Relaxed structures: F-43m BAs(111)B on P-3m1 Pr2O3(0001)

4 cells of BAs(111)B on 3 of Pr2O3(0001), with [1-10] along [1-100]; the film is strained by −0.5% and −0.5% in the plane and +0.2% along its normal. The learned potential PET-MAD placed the film on the substrate, for up to three pairs of terminations. DFT then relaxed up to 6 Å on each side of the interface, with the rest of the substrate held and the rest of the film rigid, and the same atoms of each slab alone.

The interface (32 As, 32 B, 27 O and 18 Pr atoms), relaxed in r2SCAN+rVV10:
109
Lattice="0 6.7234 0 -5.8227 -3.3617 0 0 0 53.76" pbc="T T F"
O -3.883 2.239 7.43
O -0.001 2.239 7.43
O -1.942 5.6 7.43
Pr -1.943 1.116 8.086
Pr -3.884 4.478 8.086
Pr -0.002 4.478 8.086
O -5.82 -3.355 9.64
O -3.879 0.006 9.64
O -1.938 3.368 9.64
Pr -1.943 -1.122 11.154
Pr -3.884 2.24 11.154
Pr -0.002 2.24 11.154
O -3.88 -2.24 11.837
O -5.821 1.122 11.837
O -1.939 1.121 11.837
O -1.941 -1.121 13.628
O -3.882 2.241 13.628
O 0 2.241 13.628
Pr -3.882 -2.241 14.277
Pr -1.941 1.121 14.277
Pr 0 4.482 14.277
O -3.882 0 15.765
O 0 0 15.765
O -1.941 3.362 15.765
Pr -1.941 -1.121 17.252
Pr -3.882 2.241 17.252
Pr 0 2.241 17.252
O -3.882 -2.241 17.901
O -1.941 1.121 17.901
O 0 4.482 17.901
O -5.811 -1.088 19.677
O -3.937 2.216 19.715
O -1.879 5.597 19.682
Pr -3.854 -2.218 20.326
Pr -1.934 1.142 20.354
Pr -0.018 4.446 20.364
O -2.252 3.231 21.811
O -3.461 -0.159 21.921
O -5.757 -2.927 22.017
O -5.786 1.097 22.828
Pr -3.905 2.397 23.245
Pr -1.899 5.584 23.37
Pr -5.619 -1.117 23.513
O -3.722 4.496 24.089
O -1.933 1.2 24.191
B -2.366 1.194 25.469
As -5.69 1.216 26.468
As -5.684 -2.134 26.597
As -2.822 -0.416 26.718
As -2.835 2.824 26.708
B -1.77 4.564 27.237
B -4.79 2.864 27.349
B -4.784 -0.426 27.364
B -1.749 1.215 27.503
As -4.745 -0.451 29.424
As -4.751 2.888 29.417
As -1.838 4.571 29.379
As -1.812 1.214 29.51
B -3.778 -2.147 30.101
B -0.856 -0.484 30.128
B -3.772 1.219 30.133
B -0.853 2.91 30.13
As -3.77 -2.147 32.192
As -0.858 -0.466 32.192
As -3.77 1.215 32.192
As -0.858 2.896 32.192
B -5.71 -2.147 32.887
B -2.799 -0.466 32.887
B -5.71 1.215 32.887
B -2.799 2.896 32.887
As -5.71 -2.147 34.958
As -2.799 -0.466 34.958
As -5.71 1.215 34.958
As -2.799 2.896 34.958
B -4.74 -0.466 35.653
B -1.828 1.215 35.653
B -4.74 2.896 35.653
B -1.828 4.577 35.653
As -4.74 -0.466 37.724
As -1.829 1.215 37.724
As -4.74 2.896 37.724
As -1.829 4.577 37.724
B -3.769 -2.147 38.419
B -0.858 -0.466 38.419
B -3.769 1.215 38.419
B -0.858 2.896 38.419
As -3.77 -2.147 40.49
As -0.858 -0.466 40.49
As -3.77 1.215 40.49
As -0.858 2.896 40.49
B -5.71 -2.147 41.186
B -2.799 -0.466 41.186
B -5.71 1.215 41.186
B -2.799 2.896 41.186
As -5.713 -2.143 43.241
As -5.714 1.212 43.241
As -2.796 2.897 43.241
As -2.801 -0.464 43.257
B -4.74 2.896 43.895
B -1.826 4.57 43.95
B -4.751 -0.466 43.951
B -1.825 1.223 43.95
As -4.745 2.897 46.041
As -4.888 -0.465 46.097
As -1.764 1.334 46.097
As -1.764 4.46 46.097
B -3.737 -2.079 46.244
B -0.938 -0.465 46.243
B -3.738 1.15 46.246

The strained slab of F-43m BAs(111)B alone (32 As and 32 B atoms), relaxed in r2SCAN+rVV10:
64
Lattice="0 6.7234 0 -5.8227 -3.3617 0 0 0 33.6" pbc="T T F"
B -1.76 1.215 6.632
As -5.642 1.215 7.099
As -5.667 -2.146 7.37
As -2.718 -0.444 7.371
As -2.717 2.873 7.372
B -4.72 -0.38 8.008
B -4.721 2.81 8.008
B -1.661 4.577 8.008
B -1.759 1.215 8.357
As -4.673 -0.465 10.114
As -4.672 2.894 10.114
As -1.759 4.576 10.114
As -1.76 1.215 10.302
B -3.701 4.577 10.825
B -3.727 1.215 10.859
B -0.777 2.918 10.859
B -0.776 6.235 10.859
As -3.701 1.214 12.921
As -0.79 2.895 12.921
As -3.701 4.576 12.921
As -0.79 6.257 12.921
B -5.642 -2.147 13.616
B -2.731 -0.466 13.616
B -5.642 1.214 13.616
B -2.731 2.895 13.616
As -5.642 -2.147 15.687
As -2.731 -0.467 15.687
As -5.642 1.214 15.687
As -2.731 2.895 15.687
B -4.671 -0.467 16.382
B -1.76 1.214 16.382
B -4.671 2.895 16.382
B -1.76 4.576 16.382
As -4.672 -0.467 18.453
As -1.76 1.214 18.453
As -4.672 2.895 18.453
As -1.76 4.576 18.453
B -3.701 1.214 19.148
B -0.79 2.895 19.148
B -3.701 4.576 19.148
B -0.79 6.257 19.148
As -3.701 1.214 21.219
As -0.79 2.895 21.219
As -3.701 4.576 21.219
As -0.79 6.257 21.219
B -5.642 -2.147 21.914
B -2.731 -0.466 21.914
B -5.642 1.214 21.914
B -2.731 2.895 21.914
As -5.645 -2.143 23.97
As -2.732 -0.465 23.986
As -5.646 1.212 23.97
As -2.728 2.896 23.97
B -4.672 2.895 24.623
B -4.682 -0.467 24.68
B -1.757 1.222 24.679
B -1.758 4.569 24.679
As -4.82 -0.466 26.826
As -1.695 1.334 26.826
As -4.677 2.896 26.77
As -1.696 4.459 26.826
B -3.669 -2.079 26.973
B -0.87 -0.466 26.972
B -3.67 1.149 26.975

The interface (32 As, 32 B, 27 O and 18 Pr atoms), relaxed in r2SCAN+rVV10:
109
Lattice="0 6.7234 0 -5.8227 -3.3617 0 0 0 56" pbc="T T F"
O -3.883 2.239 7.535
O -0.001 2.239 7.535
O -1.942 5.6 7.535
Pr -1.943 1.116 8.192
Pr -3.884 4.478 8.192
Pr -0.002 4.478 8.192
O -5.82 -3.355 9.745
O -3.879 0.006 9.745
O -1.938 3.368 9.745
Pr -1.943 -1.122 11.26
Pr -3.884 2.24 11.26
Pr -0.002 2.24 11.26
O -3.88 -2.24 11.943
O -5.821 1.122 11.943
O -1.939 1.121 11.943
O -1.941 -1.121 13.734
O -3.882 2.241 13.734
O 0 2.241 13.734
Pr -3.882 -2.241 14.383
Pr -1.941 1.121 14.383
Pr 0 4.482 14.383
O -3.882 0 15.87
O 0 0 15.87
O -1.941 3.362 15.87
Pr -1.941 -1.121 17.358
Pr -3.882 2.241 17.358
Pr 0 2.241 17.358
O -3.882 -2.241 18.007
O -1.941 1.121 18.007
O 0 4.482 18.007
O -1.928 -1.081 19.774
O -3.856 2.21 19.774
O -0.042 2.234 19.774
Pr -3.883 -2.241 20.402
Pr -0.001 4.483 20.417
Pr -1.942 1.121 20.46
O -4.008 -0.134 21.903
O -5.645 3.322 21.902
O -1.998 3.537 21.903
Pr -5.751 -1.118 23.407
Pr -3.924 2.304 23.41
Pr -1.981 5.538 23.41
O -1.943 1.122 23.615
O -0.005 4.484 24.076
O -3.886 -2.241 24.239
As -3.936 1.123 26.576
As -0.967 2.843 26.574
As -0.972 6.132 26.579
B -0.004 4.5 27.558
B -2.505 0.26 27.849
B -0.938 1.08 27.854
B -2.429 2.028 27.855
As -0.012 4.491 29.629
As -2.91 -0.503 29.725
As -0.065 1.116 29.725
As -2.888 2.769 29.726
B -4.878 -0.547 30.363
B -4.864 2.795 30.364
B -1.943 4.496 30.363
B -1.955 1.126 30.536
As -4.864 -0.554 32.485
As -1.953 1.127 32.485
As -4.864 2.808 32.485
As -1.953 4.489 32.485
B -3.893 -2.234 33.18
B -0.982 -0.554 33.18
B -3.893 1.127 33.18
B -0.982 2.808 33.18
As -3.894 -2.235 35.251
As -0.982 -0.554 35.251
As -3.894 1.127 35.251
As -0.982 2.808 35.251
B -2.923 -0.554 35.946
B -0.012 1.127 35.946
B -2.923 2.808 35.946
B -0.012 4.489 35.946
As -2.923 -0.554 38.017
As -0.012 1.127 38.017
As -2.923 2.808 38.017
As -0.012 4.489 38.017
B -4.864 -0.554 38.712
B -1.952 1.127 38.712
B -4.864 2.808 38.712
B -1.952 4.489 38.712
As -4.864 -0.554 40.783
As -1.953 1.127 40.783
As -4.864 2.808 40.783
As -1.953 4.489 40.783
B -3.893 -2.234 41.479
B -0.982 -0.554 41.479
B -3.893 1.127 41.479
B -0.982 2.808 41.479
As -0.984 2.808 43.512
As -3.883 -2.215 43.556
As -1.007 -0.553 43.555
As -3.882 1.108 43.555
B -0.009 1.12 44.161
B -2.932 2.807 44.16
B -0.01 4.493 44.162
B -2.925 -0.555 44.402
As -0.024 1.14 46.227
As -2.913 2.808 46.227
As -0.023 4.477 46.228
B -4.868 2.808 46.543
As -2.927 -0.554 46.746
B -5.044 -0.554 47.087
B -1.87 1.279 47.085
B -1.867 4.335 47.088
As -0.985 2.812 48.537

The strained slab of F-43m BAs(111)B alone (32 As and 32 B atoms), relaxed in r2SCAN+rVV10:
64
Lattice="0 6.7234 0 -5.8227 -3.3617 0 0 0 35.84" pbc="T T F"
As -3.939 1.125 6.885
As -0.981 2.836 6.893
As -0.985 6.142 6.887
B -0.017 4.505 7.897
B -2.482 0.238 8.169
B -0.951 1.123 8.179
B -2.482 2.006 8.178
As -0.024 4.494 9.961
As -2.91 -0.505 10.052
As -0.077 1.132 10.055
As -2.909 2.766 10.055
B -4.884 -0.54 10.697
B -4.884 2.799 10.698
B -1.954 4.492 10.698
B -1.967 1.128 10.87
As -4.877 -0.55 12.818
As -1.966 1.131 12.818
As -4.877 2.812 12.818
As -1.966 4.493 12.818
B -3.906 -2.23 13.513
B -0.995 -0.549 13.513
B -3.906 1.131 13.513
B -0.995 2.812 13.513
As -3.907 -2.231 15.584
As -0.996 -0.55 15.584
As -3.907 1.131 15.584
As -0.996 2.812 15.584
B -2.936 -0.549 16.279
B -0.025 1.131 16.279
B -2.936 2.812 16.279
B -0.025 4.493 16.279
As -2.936 -0.55 18.35
As -0.025 1.131 18.35
As -2.936 2.812 18.35
As -0.025 4.493 18.35
B -4.877 -0.549 19.045
B -1.966 1.131 19.045
B -4.877 2.812 19.045
B -1.966 4.493 19.045
As -4.877 -0.55 21.116
As -1.966 1.131 21.116
As -4.877 2.812 21.116
As -1.966 4.493 21.116
B -3.906 -2.23 21.811
B -0.995 -0.549 21.811
B -3.906 1.131 21.811
B -0.995 2.812 21.811
As -0.997 2.812 23.845
As -3.896 -2.211 23.888
As -1.02 -0.549 23.888
As -3.895 1.112 23.888
B -0.023 1.124 24.494
B -2.945 2.812 24.493
B -0.023 4.497 24.494
B -2.938 -0.55 24.735
As -0.037 1.144 26.56
As -2.927 2.813 26.56
As -0.036 4.481 26.561
B -4.881 2.812 26.875
As -2.94 -0.55 27.079
B -5.057 -0.55 27.42
B -1.883 1.284 27.418
B -1.881 4.339 27.421
As -0.999 2.816 28.87
